Relaxed structures from a DFT study of B on Si's site next to B on Si's site in Si3N4 (P63/m)

They can include metastable forms and reference structures, such as a clean host or a free molecule. Learned potentials proposed many of the starting structures, and made any amorphous part.

A periodic cell (B2N96Si70, charge -1, net moment 1 μB), relaxed in HSE06:
168
Lattice="0 -13.1593 0 11.3963 -6.5797 0 -3.7988 6.5797 11.6104" pbc="T T T"
N 8.617 -15.343 0.724
Si 5.387 -14.681 0.731
Si 10.016 -14.315 0.717
N 5.214 -12.951 0.734
N 1.378 -11.186 0.731
N 8.963 -11.203 0.714
Si -0.214 -10.489 0.735
Si 7.386 -10.49 0.728
N 0.005 -8.772 0.724
N 4.817 -8.753 0.721
Si 1.599 -8.094 0.725
N 1.397 -6.368 0.725
N 9.005 -6.378 0.732
N 5.175 -4.647 0.75
Si 3.597 -3.922 0.736
N 3.793 -2.2 0.727
Si 2.405 -1.158 0.742
N 7.592 -8.782 0.803
Si 9.182 -8.095 0.811
Si 6.213 -7.733 0.806
N 0.977 -2.147 0.757
N 10.375 -17.57 2.181
Si 7.81 -15.866 2.178
N 6.23 -15.136 2.177
N 2.407 -13.351 2.183
N 9.981 -13.361 2.171
Si 5.182 -11.995 2.187
Si 2.225 -11.622 2.184
Si 9.793 -11.631 2.177
N 6.582 -10.966 2.184
N 3.814 -10.942 2.192
Si 4.061 -9.214 2.209
N 2.448 -8.53 2.179
Si 8.985 -5.476 2.212
Si 1.357 -5.404 2.174
Si 6.012 -5.132 2.212
N -0.022 -4.359 2.178
N 2.772 -4.404 2.179
N 7.6 -4.421 2.189
Si 0.134 -2.622 2.219
N 9.947 -8.506 2.301
N 6.182 -6.85 2.288
N 8.616 -15.348 3.63
Si 5.396 -14.686 3.633
Si 10.012 -14.315 3.624
N 5.219 -12.957 3.631
N 1.382 -11.18 3.633
N 8.944 -11.192 3.624
Si -0.211 -10.489 3.63
Si 7.387 -10.432 3.627
N 0.004 -8.769 3.623
N 4.93 -8.705 3.623
N 7.609 -8.634 3.627
Si 1.595 -8.083 3.621
B 9.216 -8.002 3.629
B 6.184 -7.699 3.625
N 9.058 -6.453 3.629
N 1.381 -6.358 3.625
N 5.166 -4.605 3.627
Si 3.588 -3.907 3.628
N 1.016 -2.152 3.632
N 3.799 -2.189 3.632
Si 2.42 -1.146 3.635
Si 4.062 -9.215 5.037
N 6.182 -6.85 4.962
Si 8.985 -5.476 5.045
Si 6.012 -5.132 5.041
Si 0.135 -2.621 5.044
N -1.449 -1.926 4.959
Si 5.182 -11.996 5.075
Si 2.225 -11.623 5.083
N 6.582 -10.966 5.07
N 3.814 -10.943 5.067
N 2.449 -8.53 5.063
N -1.416 -6.781 5.076
Si 1.357 -5.403 5.075
Si -1.603 -5.05 5.071
N -0.022 -4.358 5.077
N 2.772 -4.404 5.076
N 7.6 -4.421 5.067
Si 7.808 -2.707 5.082
N 6.229 -1.978 5.089
N 2.407 -0.193 5.088
N -1.021 2.168 5.078
Si 9.183 -8.094 6.448
Si 6.214 -7.733 6.444
N 8.614 -15.343 6.537
N 5.216 -12.952 6.528
N 1.379 -11.188 6.537
N 8.963 -11.201 6.534
Si -0.213 -10.49 6.525
Si 7.385 -10.489 6.525
N 0.004 -8.772 6.52
N 4.819 -8.754 6.524
N 7.593 -8.781 6.454
Si 1.598 -8.094 6.513
Si -1.382 -7.736 6.526
N 1.396 -6.368 6.523
N 9.005 -6.377 6.525
N 5.174 -4.647 6.503
Si 3.597 -3.922 6.519
N 3.793 -2.2 6.54
N 0.978 -2.145 6.507
Si 5.387 -1.523 6.538
Si 2.406 -1.157 6.533
N 6.201 -6.799 7.935
N -1.395 -1.975 7.939
Si 5.178 -12.01 7.986
N 3.799 -10.97 7.982
N 6.579 -10.986 7.981
Si 4.011 -9.252 7.966
N 2.425 -8.544 7.974
N -1.411 -6.79 7.985
Si 1.376 -5.424 7.978
Si -1.591 -5.064 7.981
Si 6.01 -5.078 7.958
N -0.003 -4.384 7.982
N 2.782 -4.409 7.976
N 7.596 -4.389 7.98
Si 0.194 -2.663 7.964
Si 7.803 -2.676 7.992
N 6.216 -1.972 8.001
N 2.393 -0.213 7.997
Si -2.42 1.149 7.968
Si 2.209 1.512 7.99
N -1.016 2.171 7.982
Si 7.386 -10.491 9.434
N -0.002 -8.777 9.431
N 4.812 -8.753 9.423
N 7.596 -8.778 9.409
Si 1.589 -8.1 9.428
Si -1.385 -7.738 9.44
Si 6.217 -7.736 9.399
N 1.406 -6.375 9.433
N -2.427 -4.618 9.436
N 5.171 -4.627 9.416
Si 3.59 -3.915 9.429
N 1.005 -2.169 9.426
Si -2.21 -1.52 9.405
N -2.39 0.205 9.425
N 5.21 0.202 9.442
N 1.374 1.956 9.447
Si -0.209 2.665 9.436
N 3.795 -2.2 9.46
Si 5.385 -1.524 9.466
Si 2.415 -1.158 9.46
N -2.794 4.409 9.451
Si 5.178 -12.011 10.899
N 3.798 -10.969 10.885
N 6.581 -10.987 10.888
Si 4.01 -9.255 10.88
N 2.423 -8.549 10.884
N -1.408 -6.79 10.893
N 6.189 -6.793 10.864
Si 1.378 -5.427 10.888
Si -1.591 -5.064 10.891
Si 6.007 -5.068 10.874
N -0.001 -4.388 10.887
N 2.781 -4.407 10.884
N 7.595 -4.386 10.883
Si 0.208 -2.669 10.887
Si 7.791 -2.667 10.911
N -1.377 -1.964 10.87
N 6.201 -1.978 10.932
N 2.401 -0.22 10.925
Si -2.422 1.153 10.88
Si 2.212 1.502 10.906
N -1.017 2.17 10.889

A periodic cell (B2N96Si70, charge -2), relaxed in HSE06:
168
Lattice="0 -13.1593 0 11.3963 -6.5797 0 -3.7988 6.5797 11.6104" pbc="T T T"
Si 7.405 -10.489 0.628
N 8.616 -15.334 0.716
Si 5.395 -14.661 0.714
Si 10.012 -14.296 0.697
N 5.235 -12.936 0.699
N 1.382 -11.186 0.72
N 8.99 -11.177 0.68
Si -0.211 -10.489 0.714
N -0.006 -8.771 0.718
N 7.604 -8.768 0.733
N 4.814 -8.742 0.732
Si 1.587 -8.099 0.728
Si 9.191 -8.105 0.719
Si 6.229 -7.734 0.731
N 1.411 -6.374 0.741
N 9.01 -6.376 0.728
N 5.172 -4.626 0.742
Si 3.591 -3.908 0.743
N 1.022 -2.176 0.723
N 3.804 -2.187 0.728
Si 2.418 -1.152 0.718
Si 5.198 -11.993 2.15
Si 9.808 -11.631 2.13
N 6.595 -10.974 2.127
N 10.384 -17.566 2.173
Si 7.811 -15.829 2.169
N 6.228 -15.12 2.169
N 2.392 -13.362 2.175
N 9.987 -13.36 2.162
Si 2.215 -11.636 2.176
N 3.805 -10.962 2.178
Si 4.013 -9.246 2.182
N 2.424 -8.547 2.185
N 10.031 -8.544 2.178
N 6.191 -6.783 2.191
Si 1.389 -5.421 2.192
Si 8.978 -5.426 2.175
Si 6.006 -5.059 2.211
N 0.009 -4.384 2.177
N 2.794 -4.403 2.209
N 7.6 -4.384 2.178
Si 0.216 -2.671 2.175
N 8.619 -15.332 3.622
Si 5.395 -14.67 3.624
Si 10.014 -14.305 3.617
N 5.213 -12.943 3.609
N 1.375 -11.191 3.632
N 8.978 -11.188 3.602
Si -0.21 -10.484 3.63
Si 7.391 -10.484 3.591
N 0 -8.766 3.626
N 7.599 -8.769 3.629
N 4.815 -8.746 3.637
Si 1.592 -8.09 3.638
Si 9.19 -8.098 3.628
Si 6.221 -7.724 3.65
N 1.42 -6.366 3.649
N 9.012 -6.373 3.628
N 1.02 -2.168 3.631
N 3.805 -2.187 3.629
Si 2.426 -1.151 3.631
N 5.187 -4.605 3.676
Si 3.603 -3.908 3.679
Si 5.179 -12 5.069
Si 2.204 -11.642 5.093
N 3.794 -10.959 5.085
N 6.584 -10.981 5.056
Si 4.012 -9.242 5.094
N 2.42 -8.547 5.09
N -1.42 -6.785 5.076
N 6.191 -6.778 5.093
Si 1.41 -5.411 5.11
Si 8.972 -5.427 5.087
Si -1.586 -5.055 5.064
N 0.01 -4.385 5.077
N 2.817 -4.407 5.141
N 7.605 -4.385 5.076
Si 0.213 -2.668 5.087
Si 7.811 -2.677 5.08
N -1.376 -1.968 5.083
N 6.236 -1.954 5.07
N 2.398 -0.206 5.085
N -1.016 2.171 5.079
Si 6.007 -5.052 5.174
N 8.609 -15.357 6.538
N 5.204 -12.952 6.514
N 1.355 -11.211 6.548
N 8.973 -11.178 6.519
Si -0.235 -10.494 6.55
Si 7.379 -10.474 6.522
N -0.008 -8.773 6.533
N 7.578 -8.758 6.544
N 4.816 -8.742 6.543
Si 1.583 -8.087 6.544
Si 9.174 -8.096 6.538
Si -1.401 -7.741 6.533
N 8.993 -6.375 6.534
N 1.015 -2.161 6.533
N 3.815 -2.204 6.523
Si 5.394 -1.524 6.531
Si 2.441 -1.172 6.539
Si 6.206 -7.669 6.581
N 1.43 -6.361 6.556
N 5.231 -4.635 6.646
Si 3.659 -3.941 6.644
Si 5.17 -12.031 7.985
N 3.792 -10.978 7.986
N 6.577 -11.002 7.975
Si 4.005 -9.257 7.985
N 2.413 -8.566 7.986
N -1.426 -6.783 7.977
N 6.172 -6.683 7.992
Si 1.458 -5.385 8.015
Si -1.573 -5.053 7.973
B 5.952 -5.042 8.014
N 0.021 -4.388 7.979
N 7.464 -4.428 8
Si 0.216 -2.671 7.989
Si 7.759 -2.739 7.983
N -1.379 -1.976 7.983
N 6.234 -1.932 7.974
N 2.416 -0.233 7.997
Si -2.536 1.163 7.992
Si 2.203 1.488 7.997
N -1.078 2.172 7.989
N 2.841 -4.381 8.088
N 5.142 -4.587 9.319
Si 7.383 -10.477 9.423
N -0.014 -8.783 9.433
N 4.818 -8.753 9.427
N 7.579 -8.761 9.423
Si 1.577 -8.099 9.432
Si -1.401 -7.743 9.423
Si 6.203 -7.673 9.397
N 1.402 -6.385 9.431
N -2.415 -4.596 9.428
B 3.679 -3.957 9.386
N 3.794 -2.33 9.428
N 0.995 -2.149 9.437
Si 5.343 -1.604 9.424
Si -2.22 -1.519 9.434
Si 2.471 -1.24 9.438
N -2.401 0.201 9.444
N 5.176 0.162 9.431
N 1.35 1.945 9.44
Si -0.241 2.658 9.436
N -2.789 4.383 9.422
Si 1.471 -5.387 10.843
Si 5.956 -5.028 10.762
N 2.876 -4.401 10.763
Si 5.17 -12.029 10.87
N 3.793 -10.976 10.881
N 6.578 -11 10.874
Si 4.011 -9.257 10.873
N 2.421 -8.56 10.879
N -1.421 -6.786 10.876
N 6.179 -6.768 10.87
Si -1.564 -5.056 10.876
N 0.031 -4.388 10.886
N 7.585 -4.39 10.88
Si 0.217 -2.67 10.882
Si 7.802 -2.685 10.876
N -1.38 -1.976 10.89
N 6.23 -1.966 10.886
N 2.411 -0.228 10.88
Si -2.443 1.154 10.891
Si 2.203 1.493 10.889
N -1.026 2.168 10.906

A periodic cell (B2N96Si70, charge -1, net moment 1 μB), relaxed in DD-r2SCAN (24.8% exact exchange):
168
Lattice="0 -13.1054 0 11.3496 -6.5527 0 -3.7832 6.5527 11.5686" pbc="T T T"
N 8.58 -15.279 0.722
Si 5.365 -14.616 0.729
Si 9.974 -14.256 0.715
N 5.193 -12.894 0.731
N 8.929 -11.156 0.712
N 1.375 -11.139 0.729
Si -0.21 -10.444 0.732
Si 7.359 -10.444 0.726
N 0.005 -8.734 0.721
N 4.796 -8.717 0.719
Si 1.591 -8.057 0.723
N 1.392 -6.338 0.723
N 8.968 -6.347 0.729
N 5.156 -4.624 0.747
Si 3.585 -3.904 0.733
N 3.779 -2.188 0.725
Si 2.395 -1.153 0.739
N 7.561 -8.743 0.8
Si 9.144 -8.057 0.807
Si 6.186 -7.702 0.803
N 0.974 -2.138 0.753
N 10.336 -17.495 2.174
Si 7.775 -15.798 2.17
N 6.203 -15.071 2.17
N 2.397 -13.297 2.175
N 9.941 -13.307 2.163
Si 5.163 -11.942 2.179
Si 2.217 -11.576 2.176
Si 9.755 -11.584 2.169
N 3.798 -10.896 2.184
N 6.558 -10.919 2.176
Si 4.041 -9.174 2.2
N 2.435 -8.493 2.171
Si 1.355 -5.378 2.167
Si 8.95 -5.449 2.204
Si 5.988 -5.109 2.204
N 2.764 -4.382 2.171
N 7.57 -4.4 2.181
N -0.021 -4.34 2.17
Si 0.135 -2.61 2.21
N 9.909 -8.469 2.289
N 6.156 -6.819 2.277
N 8.579 -15.285 3.617
Si 5.373 -14.621 3.62
Si 9.97 -14.257 3.611
N 5.198 -12.899 3.618
N 1.379 -11.134 3.62
N 8.912 -11.146 3.612
Si -0.207 -10.445 3.617
Si 7.36 -10.396 3.614
N 0.004 -8.731 3.611
N 4.902 -8.669 3.611
N 7.576 -8.603 3.615
Si 1.588 -8.046 3.609
B 9.185 -7.964 3.617
B 6.151 -7.664 3.613
N 9.021 -6.419 3.616
N 1.377 -6.328 3.612
N 5.147 -4.585 3.614
Si 3.576 -3.889 3.615
N 3.785 -2.178 3.62
N 1.011 -2.144 3.619
Si 2.409 -1.141 3.623
N 6.156 -6.819 4.949
N -1.44 -1.916 4.946
N 3.798 -10.896 5.049
Si 4.042 -9.175 5.021
N 2.436 -8.493 5.046
Si 8.95 -5.449 5.028
Si 5.988 -5.109 5.024
N 7.569 -4.4 5.049
Si 0.135 -2.609 5.027
Si 5.163 -11.943 5.057
Si 2.217 -11.576 5.065
N 6.558 -10.918 5.053
N -1.41 -6.754 5.058
Si 1.354 -5.377 5.057
Si -1.595 -5.031 5.054
N 2.764 -4.382 5.058
N -0.021 -4.339 5.059
Si 7.774 -2.693 5.064
N 6.202 -1.966 5.071
N 2.398 -0.192 5.07
N -1.014 2.163 5.06
N 7.562 -8.743 6.432
Si 9.144 -8.057 6.427
Si 6.188 -7.702 6.423
N 8.577 -15.279 6.513
N 5.195 -12.895 6.506
N 8.929 -11.153 6.51
N 1.375 -11.142 6.514
Si -0.209 -10.446 6.502
Si 7.358 -10.443 6.502
N 0.005 -8.734 6.497
N 4.798 -8.718 6.501
Si 1.591 -8.056 6.491
Si -1.378 -7.704 6.503
N 1.391 -6.337 6.501
N 8.968 -6.346 6.502
N 5.155 -4.625 6.481
Si 3.585 -3.903 6.497
N 3.779 -2.188 6.517
N 0.974 -2.137 6.486
Si 5.365 -1.512 6.515
Si 2.396 -1.152 6.51
Si 3.992 -9.212 7.938
N 2.414 -8.506 7.946
N 6.176 -6.772 7.908
Si 1.372 -5.398 7.95
Si 5.986 -5.057 7.93
N 2.773 -4.387 7.948
Si 0.192 -2.65 7.937
N -1.39 -1.963 7.912
Si -2.408 1.149 7.94
Si 5.16 -11.957 7.958
N 3.784 -10.923 7.954
N 6.554 -10.938 7.952
N -1.405 -6.763 7.956
Si -1.584 -5.044 7.953
N -0.002 -4.364 7.953
N 7.565 -4.369 7.952
Si 7.769 -2.662 7.964
N 6.19 -1.96 7.972
N 2.384 -0.212 7.968
Si 2.202 1.506 7.962
N -1.009 2.166 7.954
Si 7.359 -10.446 9.4
N -0.001 -8.739 9.398
N 4.792 -8.717 9.39
N 7.565 -8.739 9.376
Si 1.582 -8.062 9.395
Si -1.38 -7.706 9.406
Si 6.19 -7.704 9.366
N 1.401 -6.344 9.399
N -2.414 -4.598 9.402
N 5.152 -4.607 9.383
Si 3.578 -3.897 9.396
N 1 -2.159 9.392
N 3.78 -2.189 9.425
Si -2.202 -1.51 9.372
Si 5.363 -1.513 9.432
Si 2.404 -1.153 9.426
N -2.38 0.208 9.392
N 5.189 0.206 9.408
N 1.371 1.949 9.413
Si -0.205 2.656 9.403
N -2.784 4.392 9.417
N 3.783 -10.922 10.847
N 6.556 -10.939 10.849
Si 3.991 -9.215 10.841
N 2.412 -8.51 10.845
N 6.164 -6.766 10.826
Si 1.375 -5.4 10.849
Si 5.983 -5.048 10.835
N -0.001 -4.368 10.848
N 2.772 -4.385 10.845
N 7.564 -4.366 10.845
Si 0.205 -2.656 10.848
N -1.373 -1.953 10.832
Si -2.41 1.152 10.841
N -1.01 2.165 10.85
Si 5.159 -11.957 10.86
N -1.402 -6.762 10.854
Si -1.583 -5.043 10.852
Si 7.757 -2.654 10.871
N 6.175 -1.966 10.892
N 2.392 -0.219 10.885
Si 2.204 1.496 10.867

A periodic cell (B2N96Si70, charge -2), relaxed in DD-r2SCAN (24.8% exact exchange):
168
Lattice="0 -13.1054 0 11.3496 -6.5527 0 -3.7832 6.5527 11.5686" pbc="T T T"
Si 7.376 -10.447 0.628
N 8.578 -15.273 0.715
Si 5.371 -14.6 0.713
Si 9.969 -14.24 0.696
N 5.211 -12.882 0.698
N 1.378 -11.142 0.719
N 8.954 -11.132 0.68
Si -0.207 -10.446 0.712
N -0.006 -8.736 0.717
N 4.792 -8.707 0.73
N 7.572 -8.732 0.731
Si 1.579 -8.063 0.726
Si 9.152 -8.068 0.717
Si 6.201 -7.705 0.729
N 1.405 -6.346 0.739
N 8.973 -6.347 0.726
N 5.153 -4.607 0.74
Si 3.579 -3.892 0.741
N 1.015 -2.168 0.721
N 3.788 -2.179 0.726
Si 2.407 -1.15 0.717
Si 5.177 -11.942 2.143
Si 9.768 -11.586 2.124
N 6.569 -10.928 2.122
N 10.343 -17.492 2.167
Si 7.776 -15.764 2.163
N 6.2 -15.058 2.162
N 2.382 -13.309 2.168
N 9.946 -13.308 2.155
Si 2.206 -11.591 2.169
N 3.789 -10.917 2.171
Si 3.994 -9.208 2.174
N 2.411 -8.512 2.178
N 9.987 -8.507 2.171
N 6.166 -6.757 2.183
Si 1.385 -5.397 2.185
Si 8.943 -5.402 2.168
Si 5.982 -5.041 2.203
N 0.009 -4.366 2.17
N 2.784 -4.384 2.201
N 7.568 -4.366 2.171
Si 0.212 -2.66 2.168
N 8.582 -15.27 3.61
Si 5.371 -14.608 3.612
Si 9.971 -14.248 3.605
N 5.191 -12.888 3.598
N 1.371 -11.146 3.619
N 8.943 -11.143 3.59
Si -0.207 -10.441 3.618
Si 7.363 -10.442 3.58
N 0 -8.731 3.614
N 4.793 -8.712 3.625
N 7.568 -8.733 3.617
Si 1.584 -8.055 3.626
Si 9.151 -8.062 3.616
Si 6.194 -7.694 3.637
N 1.413 -6.338 3.636
N 8.975 -6.345 3.616
N 1.014 -2.16 3.619
N 3.789 -2.178 3.617
Si 2.414 -1.148 3.619
N 5.168 -4.588 3.662
Si 3.591 -3.893 3.666
N 6.558 -10.935 5.039
Si -1.579 -5.037 5.047
Si 5.159 -11.949 5.052
Si 2.196 -11.597 5.075
N 3.779 -10.915 5.067
Si 3.993 -9.204 5.076
N 2.408 -8.512 5.072
N -1.413 -6.759 5.059
N 6.166 -6.753 5.075
Si 1.405 -5.388 5.092
Si 8.937 -5.403 5.069
N 0.009 -4.367 5.06
N 2.806 -4.387 5.121
N 7.574 -4.367 5.058
Si 0.209 -2.657 5.069
Si 7.776 -2.665 5.063
N -1.373 -1.959 5.065
N 6.208 -1.945 5.052
N 2.387 -0.207 5.067
N -1.01 2.163 5.061
Si 5.984 -5.034 5.154
N 8.571 -15.294 6.515
N 5.182 -12.897 6.491
N 1.352 -11.165 6.524
N 8.938 -11.134 6.496
Si -0.23 -10.452 6.526
Si 7.351 -10.432 6.499
N -0.008 -8.737 6.51
N 4.794 -8.709 6.519
N 7.547 -8.723 6.52
Si 1.576 -8.052 6.521
Si 9.136 -8.06 6.515
Si -1.396 -7.711 6.51
N 1.422 -6.334 6.533
N 8.957 -6.347 6.51
N 1.008 -2.154 6.51
N 3.799 -2.194 6.501
Si 5.371 -1.515 6.509
Si 2.428 -1.169 6.517
Si 6.179 -7.641 6.557
N 5.21 -4.615 6.618
Si 3.645 -3.924 6.62
N 6.552 -10.954 7.948
N -1.42 -6.758 7.949
Si -1.567 -5.035 7.945
N 6.206 -1.924 7.946
Si 5.151 -11.979 7.957
N 3.776 -10.932 7.958
Si 3.986 -9.219 7.957
N 2.401 -8.53 7.958
N 6.147 -6.662 7.963
Si 1.451 -5.363 7.987
B 5.929 -5.022 7.985
N 0.019 -4.37 7.951
N 7.439 -4.407 7.971
Si 0.212 -2.66 7.961
Si 7.725 -2.725 7.955
N -1.376 -1.966 7.955
N 2.404 -0.233 7.968
Si -2.521 1.159 7.963
Si 2.195 1.48 7.969
N -1.069 2.164 7.961
N 2.828 -4.363 8.055
N 5.123 -4.57 9.29
Si 7.355 -10.434 9.39
N -0.014 -8.747 9.4
N 4.796 -8.719 9.394
N 7.548 -8.725 9.391
Si 1.57 -8.064 9.399
Si -1.396 -7.713 9.391
Si 6.175 -7.645 9.365
N 1.395 -6.357 9.398
N -2.404 -4.579 9.395
B 3.665 -3.939 9.353
N 3.779 -2.314 9.395
N 0.989 -2.143 9.404
Si 5.321 -1.592 9.391
Si -2.212 -1.51 9.401
Si 2.457 -1.235 9.404
N -2.391 0.203 9.411
N 5.156 0.166 9.398
N 1.347 1.937 9.407
Si -0.236 2.647 9.403
N -2.779 4.365 9.389
Si 5.933 -5.011 10.726
N 2.86 -4.382 10.731
Si 5.151 -11.977 10.832
N 6.553 -10.953 10.836
N 3.778 -10.931 10.843
Si 3.991 -9.219 10.835
N 2.409 -8.524 10.841
N -1.415 -6.761 10.838
N 6.154 -6.743 10.832
Si 1.463 -5.364 10.806
Si -1.558 -5.038 10.838
N 0.029 -4.37 10.847
N 7.554 -4.372 10.842
Si 0.213 -2.659 10.844
Si 7.767 -2.673 10.838
N 6.202 -1.956 10.847
N 2.4 -0.229 10.842
N -1.377 -1.967 10.852
Si -2.431 1.151 10.852
Si 2.194 1.485 10.851
N -1.02 2.161 10.867

A periodic cell (B2N96Si70, charge -1, net moment 1 μB), relaxed in r2SCAN:
168
Lattice="0 -13.173 0 11.4081 -6.5865 0 -3.8027 6.5865 11.6245" pbc="T T T"
N 8.624 -15.357 0.725
Si 5.393 -14.691 0.733
Si 10.025 -14.329 0.719
N 5.22 -12.96 0.735
N 1.381 -11.197 0.732
N 8.974 -11.214 0.715
Si -0.211 -10.498 0.736
Si 7.397 -10.5 0.731
N 0.005 -8.779 0.724
N 4.821 -8.76 0.722
Si 1.6 -8.098 0.727
N 1.399 -6.371 0.727
N 9.015 -6.38 0.733
Si 3.603 -3.924 0.737
N 3.798 -2.2 0.729
Si 2.407 -1.158 0.743
N 7.6 -8.789 0.803
Si 9.192 -8.099 0.812
Si 6.217 -7.74 0.807
N 5.182 -4.649 0.751
N 0.979 -2.149 0.757
N 10.389 -17.586 2.184
Si 7.816 -15.879 2.181
N 6.235 -15.148 2.181
N 2.409 -13.365 2.186
N 9.991 -13.375 2.174
Si 5.19 -12.004 2.19
Si 2.228 -11.635 2.187
Si 9.805 -11.643 2.181
N 3.818 -10.952 2.194
N 6.591 -10.976 2.187
Si 4.063 -9.221 2.212
N 2.449 -8.536 2.182
Si 8.996 -5.477 2.215
Si 1.361 -5.406 2.178
Si 6.02 -5.136 2.215
N -0.021 -4.362 2.181
N 2.778 -4.406 2.182
N 7.609 -4.422 2.191
Si 0.135 -2.623 2.221
N 9.96 -8.513 2.3
N 6.189 -6.854 2.288
N 8.624 -15.362 3.634
Si 5.401 -14.696 3.638
Si 10.022 -14.33 3.628
N 5.224 -12.966 3.635
N 1.385 -11.191 3.638
N 8.956 -11.201 3.629
Si -0.208 -10.499 3.634
Si 7.399 -10.439 3.632
N 0.004 -8.776 3.628
N 4.931 -8.714 3.628
N 7.617 -8.645 3.632
Si 1.597 -8.088 3.626
B 9.221 -8.009 3.634
B 6.194 -7.708 3.63
N 9.066 -6.454 3.633
N 1.385 -6.361 3.63
N 5.173 -4.609 3.632
Si 3.594 -3.91 3.632
N 1.016 -2.154 3.636
N 3.804 -2.19 3.637
Si 2.421 -1.147 3.64
Si 4.064 -9.222 5.044
N 6.19 -6.854 4.972
Si 6.019 -5.136 5.048
N -1.448 -1.926 4.969
Si 5.19 -12.005 5.081
Si 2.228 -11.636 5.089
N 3.818 -10.953 5.074
N 6.591 -10.976 5.076
N 2.449 -8.536 5.07
N -1.418 -6.788 5.082
Si 8.996 -5.477 5.052
Si 1.361 -5.405 5.082
Si -1.604 -5.056 5.077
N -0.021 -4.362 5.084
N 2.778 -4.405 5.083
N 7.608 -4.422 5.074
Si 7.814 -2.706 5.088
Si 0.135 -2.622 5.051
N 6.234 -1.976 5.096
N 2.409 -0.193 5.095
N -1.019 2.173 5.084
N 8.621 -15.357 6.545
N 5.222 -12.962 6.537
N 1.382 -11.199 6.545
N 8.974 -11.211 6.542
Si -0.21 -10.5 6.533
Si 7.396 -10.499 6.532
N 0.005 -8.779 6.529
N 4.823 -8.762 6.532
N 7.601 -8.788 6.463
Si 1.6 -8.098 6.522
Si 9.193 -8.098 6.458
Si -1.385 -7.744 6.535
Si 6.219 -7.74 6.453
N 1.399 -6.37 6.532
N 9.015 -6.38 6.534
N 5.181 -4.65 6.512
Si 3.603 -3.924 6.528
N 3.798 -2.2 6.549
N 0.979 -2.148 6.517
Si 5.393 -1.519 6.546
Si 2.408 -1.158 6.541
N 6.207 -6.806 7.946
Si 5.186 -12.018 7.996
N 3.803 -10.979 7.992
N 6.588 -10.995 7.99
Si 4.013 -9.259 7.976
N 2.427 -8.55 7.984
N -1.412 -6.797 7.995
Si 1.38 -5.426 7.988
Si -1.592 -5.07 7.992
Si 6.017 -5.083 7.968
N -0.002 -4.386 7.992
N 2.787 -4.41 7.987
N 7.604 -4.392 7.99
Si 0.193 -2.663 7.975
Si 7.809 -2.676 8.002
N -1.397 -1.973 7.95
N 6.222 -1.971 8.011
N 2.396 -0.213 8.007
Si -2.42 1.154 7.978
Si 2.213 1.513 8
N -1.014 2.176 7.992
Si 7.397 -10.501 9.445
N -0.001 -8.784 9.443
N 4.816 -8.761 9.435
N 7.604 -8.785 9.42
Si 1.59 -8.104 9.44
Si 6.222 -7.744 9.412
N 1.409 -6.377 9.445
N -2.427 -4.622 9.448
N 5.178 -4.631 9.429
Si 3.596 -3.918 9.442
N 1.005 -2.17 9.438
Si -2.213 -1.517 9.418
N -2.392 0.209 9.437
Si -0.206 2.669 9.448
Si -1.387 -7.746 9.452
N 3.8 -2.2 9.473
Si 5.391 -1.52 9.478
Si 2.416 -1.159 9.472
N 5.217 0.207 9.453
N 1.378 1.959 9.459
N -2.798 4.415 9.463
Si 5.185 -12.019 10.913
N 3.803 -10.978 10.899
N 6.59 -10.996 10.901
Si 4.012 -9.262 10.894
N 2.424 -8.554 10.897
N -1.409 -6.796 10.907
N 6.196 -6.8 10.878
Si 1.382 -5.428 10.902
Si -1.591 -5.069 10.904
Si 6.014 -5.074 10.888
N -0.001 -4.39 10.901
N 2.786 -4.408 10.898
N 7.603 -4.389 10.897
Si 0.206 -2.669 10.901
Si 7.797 -2.667 10.924
N -1.38 -1.963 10.884
N 6.207 -1.976 10.945
N 2.404 -0.22 10.938
Si -2.422 1.158 10.894
Si 2.215 1.504 10.919
N -1.015 2.176 10.902
